Relaxed structures from a DFT study of these cases:
- an O vacancy with added S near the interface of amorphous HfO2 on amorphous In3GaZn2O8
- an O vacancy near the interface of amorphous HfO2 on amorphous In3GaZn2O8

They can include metastable forms and reference structures, such as a clean host or a free molecule. Learned potentials proposed many of the starting structures, and made any amorphous part.

A periodic cell (Ga10Hf40In30O159SZn20), relaxed in HSE06:
260
Lattice="11 0 0 0 11 0 0 0 26.6804" pbc="T T T"
O 4.343 5.763 0.336
In 1.714 9.236 0.277
O 5.04 0.02 0.541
O 3.467 8.273 0.729
Ga 0.838 4.067 0.753
O 10.51 5.384 0.926
In 9.646 1.818 0.961
Zn 5.049 1.885 1.086
O 0.405 7.777 1.131
O 7.017 5.311 1.439
Zn 6.908 7.406 1.436
O 7.442 9.643 1.472
O 8.863 7.344 1.602
In 9.618 9.389 1.805
In 1.883 0.932 1.95
O 0.59 2.589 1.919
O 0.701 10.198 1.922
O 1.935 5.047 1.984
In 4.834 9.505 1.956
In 3.652 6.51 2.104
Zn 7.213 0.42 2.227
In 8.884 5.26 2.346
O 3.539 2.157 2.403
Zn 5.918 4.127 2.434
Ga 0.727 6.447 2.404
O 9.234 0.402 2.485
O 6.408 2.277 2.523
O 9.147 3.2 2.775
O 5.364 7.617 2.764
O 3.103 10.401 2.946
Zn 3.007 3.8 3.288
O 2.115 7.336 3.279
O 4.587 5.024 3.453
O 5.774 10.703 3.513
O 10.499 5.933 3.663
In 1.539 9.228 3.728
Zn 4.24 0.866 3.79
O 10.263 9.092 3.907
Zn 7.738 2.409 3.97
In 10.97 3.392 3.986
O 7.894 5.614 4.241
O 0.622 1.315 4.3
In 9.928 0.12 4.525
In 5.755 6.565 4.646
In 9.224 7.372 4.659
O 1.834 3.942 4.792
O 7.263 8.077 4.843
O 7.995 0.664 4.944
In 6.612 9.917 5.274
O 3.452 1.374 5.42
O 9.792 3.704 5.649
O 7.058 3.064 5.691
O 3.84 6.883 5.727
O 1.823 9.159 5.788
Ga 8.063 4.635 5.85
In 1.502 1.271 6.216
In 2.596 5.248 6.215
O 6.289 5.479 6.323
O 4.698 9.714 6.268
O 10.661 0.049 6.531
O 9.85 7.91 6.549
Ga 3.364 8.443 6.556
Ga 4.213 0.423 6.801
Zn 5.466 3.561 6.842
In 7.576 1.368 6.966
Zn 0.26 9.171 6.953
O 7.4 10.302 7.153
O 5.517 1.543 7.375
O 0.965 5.56 7.405
O 3.795 4.218 7.49
O 8.747 5.302 7.478
In 10.552 4.001 7.642
O 2.681 0.349 7.78
O 0.824 2.308 7.92
Ga 9.057 7.068 7.935
O 9.048 2.282 8.048
Zn 6.366 6.032 8.129
O 2.951 8.127 8.374
In 10.31 0.561 8.57
O 7.46 7.585 8.711
O 6.296 4.017 8.751
O 0.514 9.739 8.851
Zn 1.272 6.625 8.983
In 7.001 9.718 9.075
O 10.303 7.04 9.294
Zn 5.348 1.266 9.396
Zn 2.024 2.08 9.433
In 2.602 10.004 9.402
In 4.312 4.423 9.547
O 7.214 0.948 9.564
In 8.059 3.423 9.58
O 4.811 10.347 9.59
O 9.08 9.986 9.699
O 10.057 4.259 9.767
O 5.267 6.378 9.75
O 3.95 2.432 9.886
O 2.627 5.618 10.103
Ga 10.511 8.787 10.268
In 3.627 7.423 10.396
O 10.397 1.218 10.509
O 2.26 0.507 10.742
O 1.284 7.873 10.687
Ga 9.741 5.921 10.808
O 7.918 5.27 10.96
In 6.936 7.095 10.997
O 6.555 9.113 11.087
In 8.476 0.533 11.171
O 1.591 2.997 11.19
O 9.084 7.645 11.393
O 8.392 2.65 11.522
In 10.534 3.073 11.626
O 3.469 9.056 11.604
Ga 5.054 10.103 11.577
Zn 0.706 0.414 11.859
In 3.543 1.958 11.94
O 4 4.132 12.019
In 2.014 4.863 12.007
O 10.863 9.657 12.034
O 10.914 5.272 12.105
O 5.38 0.877 12.19
Zn 7.631 4.073 12.542
O 5.449 6.769 12.551
In 1.459 8.343 12.744
O 8.074 10.726 12.988
In 9.193 8.812 13.138
O 10.79 1.568 13.159
Ga 4.881 5.168 13.24
O 2.268 6.463 13.445
O 2.605 1.018 13.555
O 6.177 3.963 13.704
O 5.179 9.863 13.653
O 1.27 3.933 13.928
O 10.789 7.609 13.906
Zn 5.883 8.047 13.969
Hf 6.383 0.39 14.205
S 8.993 4.706 14.174
O 7.75 8.027 14.298
Hf 0.26 5.731 14.398
Zn 3.382 10.406 14.366
Zn 9.812 0.761 14.72
Hf 1.215 2.081 14.683
O 2.295 8.78 14.688
O 4.338 5.346 15.008
O 5.239 1.886 15.104
O 8.092 0.479 15.381
Hf 3.172 7.021 15.424
O 0.504 10.948 15.373
Zn 8.296 6.664 15.511
O 10.492 2.442 15.708
Hf 5.847 3.9 15.744
O 4.934 7.992 15.69
O 1.614 5.849 15.999
O 2.478 2.403 16.239
O 10.127 5.913 16.247
O 5.904 10.752 16.195
O 3.129 10.751 16.311
O 7.506 2.825 16.426
O 6.892 5.475 16.423
Hf 9.32 3.84 16.544
Hf 1.382 9.755 16.667
Hf 4.382 1.215 16.858
O 7.675 7.895 17.114
Hf 5.864 8.925 17.212
Hf 7.802 0.925 17.313
O 4.712 3.383 17.322
O 2.539 7.874 17.33
O 10.827 8.29 17.398
O 0.161 4.106 17.688
Hf 0.665 6.423 17.722
O 9.492 10.698 17.673
Hf 2.041 3.324 17.932
O 5.974 1.272 18.338
O 9.278 2.101 18.255
O 8.659 4.684 18.265
Hf 9.062 8.811 18.35
Hf 7.092 6.038 18.367
O 5.326 7.399 18.454
O 4.529 9.901 18.536
O 7.254 10.028 18.534
O 1.306 10.682 18.476
O 3.396 1.909 18.691
O 2.214 5.173 18.779
Hf 10.511 0.567 19.236
O 0.938 2.127 19.161
Hf 5.268 3.007 19.448
O 5.986 4.823 19.357
Hf 3.625 8.157 19.374
Hf 10.076 3.679 19.498
O 8.378 7.203 19.532
O 10.703 5.869 19.561
O 1.498 7.711 19.763
O 10.042 9.504 20.006
Hf 5.919 10.7 20.039
Hf 2.521 0.681 20.086
O 6.841 2.449 20.532
O 4.535 1.034 20.737
O 9.855 1.934 20.726
Hf 1.549 5.783 20.674
O 3.633 6.597 20.691
O 2.733 9.707 20.737
O 8.736 4.502 20.782
O 5.1 9.046 20.928
O 0.667 0.184 21.014
O 0.51 3.985 21.076
O 4.318 3.687 21.161
Hf 9.31 6.353 21.169
Hf 0.723 9.079 21.199
O 7.348 10.652 21.397
O 2.326 1.917 21.729
O 0.117 6.986 21.919
Hf 7.485 3.492 22.023
Hf 0.35 2.131 22.091
O 8.05 7.617 22.128
Hf 4.406 5.492 22.23
O 6.42 5.217 22.407
O 2.276 5.638 22.567
Hf 3.921 9.134 22.593
Hf 4.168 2.143 22.659
Hf 8.217 9.533 22.681
O 1.976 8.565 22.831
O 10.231 9.413 22.81
O 4.218 0.028 23.132
O 8.858 5.37 23.118
O 6.201 2.359 23.286
O 8.889 2.617 23.304
O 4.814 7.372 23.293
O 4.048 4.046 23.64
O 0.617 0.668 23.739
O 0.434 3.234 23.831
Hf 7.266 6.593 23.819
Hf 1.355 6.875 23.837
O 7.285 8.653 24.283
O 8.622 10.915 24.278
O 3.22 1.822 24.573
Hf 9.732 4.199 24.557
Hf 7.536 1.706 24.701
Hf 10.522 10.247 24.701
O 10.936 5.911 24.92
O 3.751 9.198 24.86
O 6.143 0.192 24.961
O 5.76 5.799 25.014
O 2.813 6.307 25.065
Hf 4.133 0.11 25.269
Hf 1.184 1.895 25.274
O 0.598 8.506 25.253
O 8.06 3.504 25.519
O 8.404 6.27 25.517
Hf 3.86 4.334 25.603
Hf 4.493 7.389 25.594
Hf 7.306 9.881 26.079
O 10.853 0.57 26.209
O 10.607 3.118 26.216
O 9.312 9.145 26.23
O 2.174 3.51 26.287
Zn 6.775 4.697 26.311
O 5.287 3.186 26.394
Hf 10.031 7.105 26.37
O 2.38 0.286 26.517
O 6.038 8.306 26.57
O 7.942 0.96 26.668

A periodic cell (Ga10Hf40In30O159SZn20, charge +1, net moment 1 μB), relaxed in HSE06:
260
Lattice="11 0 0 0 11 0 0 0 26.6804" pbc="T T T"
O 4.347 5.769 0.338
In 1.715 9.245 0.285
O 5.054 0.012 0.534
O 3.47 8.278 0.728
Ga 0.835 4.075 0.753
O 10.507 5.389 0.923
In 9.644 1.823 0.965
Zn 5.065 1.878 1.089
O 0.406 7.783 1.13
O 7.022 5.312 1.443
Zn 6.912 7.408 1.438
O 7.441 9.653 1.479
O 8.866 7.352 1.605
In 9.626 9.392 1.809
O 0.596 2.593 1.916
O 0.708 10.201 1.928
In 1.885 0.935 1.962
O 1.939 5.055 1.976
In 4.838 9.508 1.962
In 3.659 6.514 2.111
Zn 7.221 0.41 2.272
In 8.891 5.262 2.348
O 3.551 2.152 2.405
Zn 5.929 4.122 2.438
Ga 0.734 6.454 2.404
O 9.242 0.403 2.483
O 6.419 2.272 2.524
O 9.158 3.201 2.775
O 5.37 7.62 2.765
O 3.109 10.401 2.948
Zn 3.015 3.803 3.27
O 2.122 7.338 3.281
O 4.597 5.023 3.453
O 5.771 10.698 3.53
O 10.507 5.936 3.66
In 1.552 9.228 3.741
Zn 4.239 0.866 3.8
O 10.277 9.092 3.91
Zn 7.755 2.414 3.966
In 10.984 3.386 3.985
O 7.909 5.609 4.244
O 0.636 1.308 4.302
In 9.94 0.116 4.524
In 5.77 6.559 4.645
In 9.236 7.372 4.657
O 1.847 3.942 4.777
O 7.274 8.07 4.842
O 8.005 0.657 4.931
In 6.615 9.905 5.281
O 3.455 1.343 5.441
O 7.085 3.061 5.689
O 9.819 3.71 5.655
O 3.857 6.875 5.729
O 1.851 9.16 5.803
Ga 8.091 4.632 5.852
In 1.514 1.24 6.226
In 2.609 5.24 6.197
O 6.312 5.472 6.32
O 4.718 9.693 6.309
O 10.678 0.03 6.53
O 9.877 7.895 6.548
Ga 3.38 8.42 6.584
Ga 4.223 0.402 6.824
Zn 5.49 3.554 6.818
In 7.597 1.358 6.949
Zn 0.283 9.156 6.958
O 7.434 10.291 7.144
O 5.537 1.534 7.363
O 1.016 5.541 7.439
O 3.812 4.193 7.462
O 8.769 5.288 7.491
In 10.586 3.998 7.647
O 2.704 0.341 7.83
O 0.835 2.288 7.922
Ga 9.104 7.051 7.939
O 9.068 2.267 8.039
Zn 6.4 6.036 8.114
O 2.967 8.082 8.401
In 10.323 0.545 8.562
O 6.317 4.011 8.743
O 7.505 7.572 8.725
O 0.538 9.725 8.862
Zn 1.389 6.678 8.968
In 7.019 9.707 9.06
O 10.372 7.015 9.28
Zn 5.37 1.279 9.374
Zn 2.07 2.035 9.405
In 2.64 9.94 9.437
In 4.326 4.43 9.493
O 7.23 0.928 9.557
In 8.07 3.392 9.562
O 4.862 10.35 9.591
O 5.306 6.372 9.733
O 9.095 9.969 9.694
O 10.057 4.238 9.78
O 3.981 2.446 9.895
O 2.684 5.62 10.158
Ga 10.53 8.764 10.253
O 10.396 1.193 10.505
In 3.724 7.366 10.595
O 2.298 0.491 10.744
O 1.316 7.88 10.722
Ga 9.785 5.905 10.786
O 7.95 5.269 11.023
In 6.965 7.085 10.975
O 6.597 9.107 11.112
In 8.477 0.498 11.163
O 1.59 2.972 11.173
O 9.118 7.635 11.338
O 8.37 2.616 11.497
In 10.533 3.036 11.613
O 3.496 9.11 11.603
Ga 5.094 10.122 11.555
Zn 0.715 0.365 11.796
In 3.556 1.947 11.93
In 2.019 4.82 12.014
O 10.842 9.636 12.048
O 3.998 4.083 12.11
O 10.923 5.272 12.123
O 5.421 0.889 12.208
Zn 7.637 4.053 12.527
O 5.267 6.809 12.457
In 1.385 8.303 12.77
O 8.116 10.709 13.022
O 10.841 1.498 13.136
In 9.147 8.768 13.089
Ga 4.848 5.201 13.26
O 2.239 6.447 13.476
O 2.665 1.013 13.581
O 5.21 9.869 13.66
O 6.274 4.171 13.758
O 1.328 3.893 13.93
O 10.703 7.534 13.91
Zn 5.827 8.03 13.929
S 9.282 4.017 14.128
O 7.699 7.742 14.078
Hf 6.369 0.427 14.2
Hf 0.234 5.654 14.388
Zn 3.402 10.358 14.358
Zn 9.764 0.733 14.619
Hf 1.249 2.021 14.639
O 2.231 8.794 14.685
O 4.339 5.381 15.048
O 5.238 1.956 15.083
O 0.469 0.041 15.428
O 8.072 0.507 15.387
Hf 3.116 7.027 15.43
O 10.372 2.545 15.584
Zn 8.334 6.786 15.566
O 4.887 8.021 15.662
Hf 5.828 3.924 15.756
O 1.548 5.845 15.999
O 10.006 5.886 16.148
O 2.424 2.389 16.247
O 5.867 10.796 16.181
O 3.113 10.756 16.3
O 7.098 5.393 16.392
O 7.423 2.812 16.496
Hf 9.173 3.904 16.654
Hf 1.362 9.785 16.676
Hf 4.345 1.256 16.846
O 7.632 7.946 17.07
Hf 5.797 8.965 17.197
Hf 7.766 0.93 17.323
O 4.65 3.421 17.309
O 2.477 7.88 17.308
O 10.769 8.29 17.387
O 0.114 4.132 17.664
Hf 0.651 6.451 17.741
O 9.459 10.723 17.693
Hf 2.013 3.354 17.923
O 9.277 2.151 18.21
O 5.924 1.28 18.334
O 8.639 4.744 18.365
Hf 7.061 6.085 18.359
O 5.299 7.408 18.419
Hf 9.027 8.84 18.368
O 4.489 9.906 18.53
O 7.208 10.039 18.519
O 1.285 10.699 18.474
O 3.369 1.93 18.685
O 2.181 5.206 18.764
O 0.914 2.154 19.143
Hf 10.498 0.592 19.238
O 5.961 4.841 19.301
Hf 5.244 3.024 19.449
Hf 3.61 8.166 19.408
Hf 10.091 3.699 19.528
O 8.335 7.226 19.524
O 10.69 5.89 19.566
O 1.489 7.726 19.75
O 10.026 9.515 20.001
Hf 5.885 10.705 20.041
Hf 2.507 0.7 20.093
O 6.833 2.481 20.507
O 4.516 1.049 20.732
O 9.845 1.947 20.716
Hf 1.538 5.8 20.69
O 3.622 6.593 20.69
O 2.711 9.725 20.739
O 8.763 4.503 20.83
O 5.065 9.04 20.911
O 0.648 0.2 21.007
O 0.524 3.992 21.073
O 4.315 3.704 21.163
Hf 9.291 6.373 21.184
Hf 0.706 9.094 21.21
O 7.322 10.656 21.382
O 2.309 1.928 21.731
O 0.106 6.999 21.912
Hf 7.466 3.5 22.024
Hf 0.334 2.133 22.111
O 8.031 7.64 22.122
Hf 4.4 5.506 22.255
O 6.417 5.234 22.397
O 2.266 5.656 22.575
Hf 3.904 9.144 22.611
Hf 4.158 2.154 22.668
Hf 8.204 9.555 22.683
O 1.964 8.576 22.83
O 10.221 9.425 22.804
O 4.213 0.039 23.128
O 8.859 5.412 23.132
O 6.193 2.363 23.275
O 8.888 2.634 23.293
O 4.807 7.386 23.289
O 4.04 4.053 23.645
O 0.607 0.679 23.737
O 0.434 3.246 23.832
Hf 7.261 6.614 23.829
Hf 1.349 6.889 23.859
O 7.281 8.673 24.282
O 8.622 10.935 24.267
O 3.216 1.827 24.571
Hf 9.729 4.21 24.558
Hf 7.533 1.716 24.702
Hf 10.513 10.255 24.708
O 10.928 5.92 24.925
O 3.749 9.207 24.856
O 6.14 0.206 24.955
O 5.75 5.806 25.006
O 2.809 6.319 25.071
Hf 4.132 0.119 25.274
Hf 1.183 1.901 25.282
O 0.596 8.518 25.253
O 8.05 3.522 25.504
O 8.389 6.29 25.529
Hf 3.862 4.339 25.614
Hf 4.49 7.4 25.607
Hf 7.298 9.899 26.092
O 10.856 0.572 26.21
O 10.601 3.121 26.214
O 9.305 9.158 26.229
O 2.17 3.517 26.285
Zn 6.773 4.712 26.313
O 5.286 3.186 26.394
Hf 10.022 7.114 26.379
O 2.384 0.296 26.52
O 6.044 8.308 26.569
O 7.948 0.972 26.655

A periodic cell (Ga10Hf40In30O160Zn20), relaxed in r2SCAN:
260
Lattice="11 0 0 0 11 0 0 0 26.6804" pbc="T T T"
O 4.389 5.723 0.327
In 1.752 9.25 0.293
O 5.102 10.976 0.49
Ga 0.841 4.079 0.733
O 3.508 8.249 0.716
In 9.628 1.826 0.946
O 10.494 5.365 0.866
Zn 5.08 1.846 1.079
O 0.456 7.738 1.106
O 7.011 5.289 1.413
Zn 6.927 7.383 1.424
O 8.878 7.337 1.549
O 7.439 9.656 1.475
In 9.639 9.378 1.803
O 0.58 2.605 1.884
O 0.721 10.173 1.917
O 1.955 5.043 1.964
In 4.861 9.505 1.971
In 1.851 0.94 2.073
In 3.68 6.488 2.1
In 8.896 5.257 2.314
Zn 7.251 0.381 2.353
O 3.571 2.142 2.397
Ga 0.771 6.451 2.42
O 9.264 0.392 2.466
O 6.423 2.245 2.492
Zn 5.947 4.105 2.47
O 9.14 3.188 2.716
O 5.406 7.602 2.737
O 3.138 10.392 2.966
Zn 3.038 3.779 3.29
O 2.156 7.314 3.321
O 4.601 5.011 3.464
O 5.786 10.681 3.549
O 10.532 5.883 3.643
Zn 4.28 0.876 3.814
In 1.575 9.219 3.786
Zn 7.771 2.438 3.924
In 10.986 3.399 3.942
O 10.3 9.056 3.898
O 0.717 1.276 4.227
O 7.9 5.618 4.204
In 9.979 0.103 4.514
In 5.778 6.59 4.632
In 9.258 7.356 4.667
O 1.851 3.898 4.787
O 8.018 0.67 4.886
O 7.3 8.082 4.881
In 6.641 9.919 5.33
O 3.541 1.361 5.472
O 7.024 3.101 5.611
O 9.786 3.715 5.603
Ga 8.07 4.652 5.829
O 3.89 6.92 5.751
O 1.874 9.191 5.862
In 2.585 5.3 6.141
In 1.561 1.267 6.203
O 6.326 5.509 6.312
O 4.777 9.706 6.434
O 10.713 0.052 6.524
O 9.892 7.895 6.574
Ga 3.403 8.449 6.636
Zn 5.442 3.592 6.768
Ga 4.283 0.442 6.897
In 7.618 1.434 6.854
Zn 0.284 9.175 6.987
O 7.482 10.376 7.209
O 5.589 1.597 7.436
O 3.746 4.183 7.412
O 0.991 5.584 7.422
O 8.772 5.225 7.529
In 10.613 3.989 7.588
O 2.731 0.386 7.864
O 0.839 2.293 7.936
Ga 9.106 7.008 7.933
O 9.096 2.315 7.957
Zn 6.289 6.121 8.09
O 2.952 8.106 8.457
In 10.284 0.59 8.557
O 6.239 4.138 8.664
O 7.505 7.53 8.728
O 0.485 9.752 8.914
Zn 1.376 6.701 8.961
In 6.942 9.579 9.018
O 10.358 6.993 9.301
Zn 5.459 1.402 9.442
Zn 2.113 2.075 9.367
In 8.027 3.514 9.409
In 4.269 4.481 9.435
In 2.632 9.982 9.457
O 4.97 10.478 9.595
O 8.978 10.018 9.691
O 5.266 6.443 9.759
O 7.304 1.572 9.865
O 3.975 2.498 9.919
O 10.006 4.2 9.863
O 2.629 5.616 10.178
Ga 10.47 8.768 10.261
O 10.251 1.259 10.538
O 2.241 0.558 10.728
In 3.653 7.393 10.663
Ga 9.74 5.896 10.8
O 1.279 7.846 10.775
O 7.888 5.2 11.032
In 6.902 7.073 11.075
O 6.563 9.112 11.123
In 8.393 0.456 11.207
O 1.593 3.021 11.178
O 9.075 7.611 11.338
In 10.559 3.028 11.649
O 3.454 9.234 11.571
Ga 5.102 10.194 11.581
Zn 0.667 0.367 11.759
In 3.544 1.962 11.952
O 10.774 9.66 12.016
In 2.012 4.838 12.056
O 5.459 0.968 12.189
O 3.996 4.08 12.232
O 8.341 2.469 12.335
O 10.724 5.198 12.253
O 5.071 6.881 12.462
Zn 7.506 4.167 12.569
In 1.366 8.399 12.793
O 8.076 10.584 13.038
O 10.867 1.5 13.123
In 9.093 8.737 13.127
Ga 4.772 5.282 13.333
O 2.2 6.487 13.461
O 2.634 1.014 13.59
O 5.214 9.979 13.643
O 7.976 2.151 13.755
O 7.539 7.56 13.823
O 6.36 4.551 13.914
O 10.678 7.604 13.937
Zn 5.731 8.146 13.87
O 1.216 3.925 13.964
Hf 6.467 0.558 14.205
Hf 0.158 5.688 14.322
Zn 3.42 10.408 14.352
Zn 9.623 0.885 14.53
Hf 1.196 2.013 14.684
O 2.234 8.822 14.718
O 5.168 2.001 15.092
O 4.153 5.32 15.104
O 9.408 5.272 15.198
O 0.466 0.032 15.41
Zn 7.904 6.596 15.394
Hf 3.067 7.042 15.444
O 8.114 0.256 15.494
O 10.4 2.469 15.578
O 4.867 8.017 15.64
Hf 5.709 3.92 15.804
O 1.302 6.071 15.991
O 2.453 2.391 16.235
O 5.849 10.831 16.19
O 3.105 10.739 16.312
O 7.405 2.782 16.405
Hf 9.212 3.716 16.525
O 6.755 5.475 16.498
Hf 1.325 9.831 16.643
Hf 4.335 1.219 16.858
O 7.678 7.94 16.961
Hf 5.83 8.959 17.159
Hf 7.772 0.871 17.337
O 4.59 3.448 17.396
O 2.593 7.827 17.382
O 10.801 8.226 17.367
O 0.167 4.197 17.575
O 9.502 10.708 17.722
Hf 2.045 3.343 17.915
Hf 0.886 6.571 17.933
O 8.745 4.829 18.138
O 9.252 2.154 18.204
O 5.928 1.282 18.339
Hf 9.051 8.801 18.319
Hf 7.078 6.056 18.405
O 5.375 7.431 18.45
O 4.53 9.911 18.517
O 7.235 10.021 18.494
O 1.283 10.714 18.476
O 3.35 1.868 18.684
O 2.273 5.168 18.821
O 0.883 2.193 19.113
Hf 10.499 0.597 19.25
Hf 10.119 3.74 19.438
O 6.027 4.8 19.378
Hf 3.692 8.176 19.428
Hf 5.235 3.002 19.476
O 8.375 7.237 19.507
O 10.744 5.902 19.572
O 1.545 7.69 19.738
O 10.066 9.453 19.981
Hf 5.92 10.731 20.032
Hf 2.509 0.688 20.118
O 6.844 2.422 20.498
O 4.527 1.05 20.737
O 9.834 1.989 20.694
O 8.71 4.539 20.665
O 3.671 6.607 20.727
O 2.727 9.719 20.731
Hf 1.585 5.752 20.761
O 5.106 9.062 20.915
O 0.632 0.196 21.018
O 0.504 4.006 21.072
O 4.285 3.705 21.155
Hf 9.332 6.362 21.17
Hf 0.715 9.087 21.216
O 7.382 10.651 21.346
O 2.298 1.935 21.732
O 0.158 6.983 21.912
Hf 7.546 3.473 21.973
Hf 0.304 2.138 22.125
O 8.06 7.617 22.096
Hf 4.459 5.497 22.27
O 6.463 5.189 22.382
O 2.31 5.631 22.614
Hf 3.935 9.131 22.62
Hf 4.168 2.154 22.669
Hf 8.236 9.534 22.662
O 1.997 8.572 22.827
O 10.255 9.397 22.788
O 8.91 5.359 23.049
O 4.205 0.035 23.11
O 6.226 2.355 23.215
O 8.961 2.604 23.247
O 4.857 7.371 23.283
O 4.082 4.043 23.645
O 0.613 0.675 23.73
O 0.481 3.258 23.821
Hf 7.297 6.589 23.813
Hf 1.386 6.893 23.884
O 8.651 10.928 24.221
O 7.304 8.655 24.256
Hf 9.762 4.208 24.547
O 3.236 1.834 24.558
Hf 7.552 1.695 24.658
Hf 10.525 10.242 24.712
O 3.791 9.188 24.846
O 6.156 0.189 24.896
O 10.964 5.905 24.904
O 5.79 5.781 24.987
O 2.835 6.31 25.084
O 0.616 8.503 25.244
Hf 4.146 0.114 25.267
Hf 1.202 1.874 25.292
O 8.052 3.516 25.438
O 8.446 6.248 25.463
Hf 3.881 4.299 25.615
Hf 4.532 7.374 25.605
Hf 7.295 9.903 26.088
O 10.867 0.542 26.21
O 10.608 3.095 26.173
O 9.304 9.146 26.202
O 5.31 3.115 26.336
O 2.179 3.509 26.273
Zn 6.769 4.653 26.305
Hf 10.053 7.109 26.36
O 2.407 0.298 26.494
O 6.091 8.27 26.541
O 7.958 0.961 26.597
